Relaxed point defects in SrMg5Ge2 (Immm)

Each is one defect in a periodic cell, named by the atoms that it adds and removes. Nearby atoms may have rearranged, and its site needn't be the most stable one. Unless it was free, the lattice is the bulk crystal's, which may come from another functional.

One interstitial O atom (Ge16Mg40OSr8), relaxed in LDA with the lattice free:
65
Lattice="8.4962 8.0053 0 0.0136 -8.0197 10.4501 17.0468 -16.0684 20.9003" pbc="T T T"
Ge 2.125 0 2.505
Ge 8.509 4.008 2.71
Mg 4.27 -1.477 3.625
Mg 6.38 0.021 5.226
Sr 10.639 4.003 5.197
Mg 4.282 -1.485 6.749
Mg 8.502 -1.479 6.796
Mg 8.501 1.483 6.831
Ge 4.285 -4.022 7.711
Ge 10.635 -0.014 7.935
Mg 6.433 -2.546 8.844
Mg 2.177 -5.503 8.865
Mg 6.355 -5.478 8.883
Mg 10.628 -2.539 8.867
Sr 8.476 -7.954 10.445
Mg 8.514 -4.055 10.445
Mg 12.763 -3.961 10.445
Sr 12.758 -0.034 10.445
Mg 6.355 -5.478 12.008
Mg 10.655 -5.498 12.026
Mg 10.628 -2.539 12.023
Mg 14.912 -2.549 12.012
Ge 6.391 -8.018 12.954
Ge 10.613 -7.994 13.02
Ge 12.775 -4.03 13.15
Ge 17.048 -4 13.117
Mg 8.499 -9.488 14.107
Mg 12.806 -9.519 14.141
Mg 12.772 -6.562 14.093
Mg 8.5 -6.529 14.108
Sr 10.666 -12.037 15.693
Mg 10.646 -8.035 15.696
Mg 14.904 -8.013 15.664
Sr 14.906 -4.032 15.652
Mg 17.009 -9.503 17.234
Mg 12.788 -6.551 17.236
Mg 17.01 -6.544 17.232
Mg 12.793 -9.511 17.265
Ge 8.537 -12.031 18.181
Ge 12.788 -12.049 18.19
Ge 19.123 -8.009 18.32
Ge 14.9 -8.032 18.386
Mg 19.194 -10.552 19.17
Mg 10.669 -13.518 19.314
Mg 14.87 -13.548 19.323
Mg 14.925 -10.568 19.329
Sr 17.025 -16.06 20.895
Mg 16.988 -12.221 20.895
Mg 21.219 -11.853 20.895
O 19.997 -10.307 20.895
Sr 21.158 -8.228 20.895
Mg 19.21 -13.551 22.476
Mg 14.87 -13.548 22.467
Mg 23.466 -10.595 22.496
Mg 19.194 -10.552 22.62
Ge 14.899 -16.067 23.396
Ge 21.319 -12.071 23.63
Mg 17.039 -17.533 24.544
Mg 17.038 -14.571 24.509
Mg 21.311 -14.585 24.554
Sr 14.934 -20.072 26.138
Mg 19.169 -16.069 26.095
Mg 21.295 -14.596 27.698
Ge 17.075 -20.04 28.673
Ge 23.409 -16.082 28.845
